Relaxed crystal structures

La3TiO6 (Cmc21), relaxed in r2SCAN+U+rVV10:
{"group": "Cmc2_1", "cell": {"a": 9.45, "b": 11.761, "c": 5.745}, "sites": [["La", "4a", 0, 0.1047, 0], ["La", "8b", 0.1936, 0.3935, 0.0381], ["Ti", "4a", 0, 0.3074, 0.5716], ["O", "4a", 0, 0.2808, 0.2416], ["O", "4a", 0, 0.4503, 0.7459], ["O", "8b", 0.159, 0.245, 0.7359], ["O", "8b", 0.1583, 0.0112, 0.2715]]}

Cs2Ti2O5 (C2/m), relaxed in r2SCAN+U+rVV10:
{"group": "C2/m", "cell": {"a": 11.391, "b": 3.837, "c": 7.428, "beta": 101.46}, "sites": [["Cs", "4i", 0.6053, 0, 0.3516], ["Ti", "4i", 0.8538, 0, 0.0832], ["O", "2a", 0, 0, 0], ["O", "4i", 0.8815, 0, 0.3192], ["O", "4i", 0.6783, 0, 0.9806]]}

Tl2Ti2O5 (C2/m), relaxed in r2SCAN+U+rVV10:
{"group": "C2/m", "cell": {"a": 11.223, "b": 3.804, "c": 6.78, "beta": 96.85}, "sites": [["Tl", "4i", 0.6135, 0, 0.3766], ["Ti", "4i", 0.8507, 0, 0.0934], ["O", "2a", 0, 0, 0], ["O", "4i", 0.8545, 0, 0.3526], ["O", "4i", 0.6816, 0, 0.9671]]}

Tl2Ti5O11 (P21/m), relaxed in r2SCAN+U+rVV10:
{"group": "P2_1/m", "cell": {"a": 10.906, "b": 3.755, "c": 14.982, "beta": 88.17}, "sites": [["Tl", "2e", 0.2644, 0.75, 0.3512], ["Tl", "2e", 0.4496, 0.75, 0.6187], ["Ti", "2e", 0.2082, 0.25, 0.5551], ["Ti", "2e", 0.1618, 0.25, 0.7635], ["Ti", "2e", 0.1121, 0.25, 0.9618], ["Ti", "2e", 0.0584, 0.25, 0.159], ["Ti", "2e", -0.0009, 0.25, 0.3629], ["O", "2e", 0.3556, 0.25, 0.5062], ["O", "2e", 0.2794, 0.25, 0.6781], ["O", "2e", 0.2302, 0.25, 0.874], ["O", "2e", 0.1791, 0.25, 0.0718], ["O", "2e", 0.129, 0.25, 0.2675], ["O", "2e", 0.1127, 0.25, 0.4454], ["O", "2e", 0.1627, 0.75, 0.5696], ["O", "2e", 0.1082, 0.75, 0.7598], ["O", "2e", 0.0584, 0.75, 0.9562], ["O", "2e", 0.008, 0.75, 0.1522], ["O", "2e", 0.9614, 0.75, 0.3495]]}

Tl2Ti5O11 (P21/m), relaxed in r2SCAN+U:
{"group": "P2_1/m", "cell": {"a": 11.136, "b": 3.761, "c": 15.044, "beta": 87.29}, "sites": [["Tl", "2e", 0.2633, 0.75, 0.3484], ["Tl", "2e", 0.4402, 0.75, 0.616], ["Ti", "2e", 0.2033, 0.25, 0.5529], ["Ti", "2e", 0.1576, 0.25, 0.7618], ["Ti", "2e", 0.1095, 0.25, 0.9604], ["Ti", "2e", 0.0581, 0.25, 0.1581], ["Ti", "2e", 0.0007, 0.25, 0.3622], ["O", "2e", 0.3481, 0.25, 0.5035], ["O", "2e", 0.2731, 0.25, 0.6755], ["O", "2e", 0.2247, 0.25, 0.8711], ["O", "2e", 0.1756, 0.25, 0.0691], ["O", "2e", 0.1276, 0.25, 0.2653], ["O", "2e", 0.1122, 0.25, 0.4432], ["O", "2e", 0.1581, 0.75, 0.5682], ["O", "2e", 0.1051, 0.75, 0.7588], ["O", "2e", 0.0572, 0.75, 0.9555], ["O", "2e", 0.0088, 0.75, 0.1518], ["O", "2e", 0.9633, 0.75, 0.3495]]}

In2Ti5O11 (P21/m), relaxed in r2SCAN+U+rVV10:
{"group": "P2_1/m", "cell": {"a": 10.438, "b": 3.747, "c": 14.984, "beta": 89.17}, "sites": [["In", "2e", 0.267, 0.75, 0.3316], ["In", "2e", 0.4797, 0.75, 0.6126], ["Ti", "2e", 0.2198, 0.25, 0.5575], ["Ti", "2e", 0.1691, 0.25, 0.7644], ["Ti", "2e", 0.1181, 0.25, 0.9627], ["Ti", "2e", 0.0598, 0.25, 0.1586], ["Ti", "2e", -0.0014, 0.25, 0.3653], ["O", "2e", 0.3799, 0.25, 0.5166], ["O", "2e", 0.2891, 0.25, 0.6803], ["O", "2e", 0.2401, 0.25, 0.8765], ["O", "2e", 0.187, 0.25, 0.0741], ["O", "2e", 0.137, 0.25, 0.2688], ["O", "2e", 0.1211, 0.25, 0.4458], ["O", "2e", 0.1692, 0.75, 0.5704], ["O", "2e", 0.1116, 0.75, 0.7605], ["O", "2e", 0.0611, 0.75, 0.9565], ["O", "2e", 0.0093, 0.75, 0.1522], ["O", "2e", 0.961, 0.75, 0.35]]}

In2Ti5O11 (P-1), relaxed in r2SCAN+U+rVV10:
{"group": "P-1", "cell": {"a": 10.628, "b": 3.742, "c": 15.052, "alpha": 89.99, "beta": 86.9, "gamma": 87.99}, "sites": [["In", "2i", 0.2768, 0.5932, 0.3343], ["In", "2i", 0.4758, 0.9057, 0.6209], ["Ti", "2i", 0.2127, 0.2266, 0.5521], ["Ti", "2i", 0.1632, 0.2367, 0.7608], ["Ti", "2i", 0.1154, 0.2386, 0.9593], ["Ti", "2i", 0.062, 0.243, 0.1566], ["Ti", "2i", 0.0026, 0.2442, 0.363], ["O", "2i", 0.3696, 0.1716, 0.5087], ["O", "2i", 0.2833, 0.2238, 0.6736], ["O", "2i", 0.235, 0.2275, 0.8692], ["O", "2i", 0.1851, 0.2317, 0.0674], ["O", "2i", 0.1365, 0.2444, 0.2635], ["O", "2i", 0.1256, 0.2545, 0.4393], ["O", "2i", 0.1603, 0.7364, 0.5666], ["O", "2i", 0.1074, 0.7415, 0.7579], ["O", "2i", 0.0594, 0.7442, 0.9549], ["O", "2i", 0.0102, 0.7486, 0.1513], ["O", "2i", 0.9633, 0.7516, 0.3502]]}

Ti5Sn2O12 (P21/m), relaxed in r2SCAN+U+rVV10:
{"group": "P2_1/m", "cell": {"a": 14.165, "b": 3.691, "c": 15.18, "beta": 107.51}, "sites": [["Sn", "2e", 0.3773, 0.25, 0.4015], ["Sn", "2e", 0.3659, -0.25, 0.6116], ["Ti", "2e", 0.1535, 0.25, 0.4807], ["Ti", "2e", 0.0543, 0.25, 0.8537], ["Ti", "2e", 0.09, 0.25, 1.0595], ["Ti", "2e", 0.1237, 0.25, 0.264], ["Ti", "2e", -0.014, -0.25, 0.3551], ["O", "2e", 0.2834, 0.25, 0.561], ["O", "2e", 0.1083, 0.25, 0.7612], ["O", "2e", 0.1476, 0.25, 0.9685], ["O", "2e", 0.1837, 0.25, 0.174], ["O", "2e", 0.2239, 0.25, 0.3735], ["O", "2e", 0.0873, 0.25, 0.5694], ["O", "2e", 0.1269, 0.75, 0.4558], ["O", "2e", 0.0096, 0.75, 0.8512], ["O", "2e", 0.0452, 0.75, 1.0549], ["O", "2e", 0.0811, 0.75, 0.2579], ["O", "2e", 1.0303, 0.25, 0.3565], ["O", "2e", 0.3928, 0.75, 0.4843]]}

Pb2Ti5O12 (P21/m), relaxed in r2SCAN+U+rVV10:
{"group": "P2_1/m", "cell": {"a": 14.555, "b": 3.717, "c": 15.152, "beta": 112.06}, "sites": [["Pb", "2e", 0.3807, 0.25, 0.4086], ["Pb", "2e", 0.3757, -0.25, 0.6347], ["Ti", "2e", 0.1536, 0.25, 0.4908], ["Ti", "2e", 0.0557, 0.25, 0.8584], ["Ti", "2e", 0.089, 0.25, 1.0668], ["Ti", "2e", 0.1199, 0.25, 0.2733], ["Ti", "2e", -0.0154, -0.25, 0.3542], ["O", "2e", 0.2836, 0.25, 0.581], ["O", "2e", 0.1105, 0.25, 0.7707], ["O", "2e", 0.1486, 0.25, 0.9818], ["O", "2e", 0.183, 0.25, 0.1892], ["O", "2e", 0.2197, 0.25, 0.3893], ["O", "2e", 0.0886, 0.25, 0.5762], ["O", "2e", 0.1257, 0.75, 0.465], ["O", "2e", 0.0123, 0.75, 0.8534], ["O", "2e", 0.045, 0.75, 1.0587], ["O", "2e", 0.0785, 0.75, 0.2631], ["O", "2e", 1.0276, 0.25, 0.3582], ["O", "2e", 0.4106, 0.75, 0.5052]]}

Tl2Ti5O11 (C2/m), relaxed in r2SCAN+U+rVV10:
{"group": "C2/m", "cell": {"a": 18.57, "b": 3.765, "c": 14.949, "beta": 107.49}, "sites": [["Tl", "4i", 0.9264, 0, 0.4107], ["Tl", "4i", 0.9855, 0, 0.1313], ["Ti", "4i", 0.3825, 0, 0.6093], ["Ti", "4i", 0.3455, 0, 0.7998], ["Ti", "4i", 0.3167, 0, 0.9875], ["Ti", "4i", 0.2864, 0, 0.1763], ["Ti", "4i", 0.2495, 0, 0.3679], ["O", "4i", 0.4672, 0, 0.5879], ["O", "4i", 0.4242, 0, 0.7564], ["O", "4i", 0.392, 0, 0.9334], ["O", "4i", 0.3627, 0, 0.1162], ["O", "4i", 0.3283, 0, 0.2987], ["O", "4i", 0.314, 0, 0.4791], ["O", "4i", 0.8521, 0, 0.6163], ["O", "4i", 0.8169, 0, 0.7924], ["O", "4i", 0.7865, 0, 0.9725], ["O", "4i", 0.7569, 0, 0.1522], ["O", "4i", 0.7262, 0, 0.3351]]}

Tl2Ti5O11 (C2/m), relaxed in r2SCAN+U+rVV10:
{"group": "C2/m", "cell": {"a": 15.711, "b": 3.827, "c": 15.605, "beta": 77.02}, "sites": [["Tl", "4i", 0.9456, 0, 0.1482], ["Tl", "4i", 0.9718, 0, 0.5952], ["Ti", "4i", 0.4001, 0, 0.7644], ["Ti", "4i", 0.3287, 0, 0.9647], ["Ti", "4i", 0.2563, 0, 0.1665], ["Ti", "4i", 0.3603, 0, 0.3599], ["Ti", "4i", 0.2944, 0, 0.5679], ["O", "4i", 0.518, 0, 0.7051], ["O", "4i", 0.4281, 0, 0.8784], ["O", "4i", 0.3581, 0, 0.0706], ["O", "4i", 0.3126, 0, 0.2509], ["O", "4i", 0.3897, 0, 0.4724], ["O", "4i", 0.3489, 0, 0.6573], ["O", "4i", 0.8736, 0, 0.7725], ["O", "4i", 0.7995, 0, 0.959], ["O", "4i", 0.7282, 0, 0.1535], ["O", "4i", 0.8364, 0, 0.3668], ["O", "4i", 0.7647, 0, 0.5601]]}
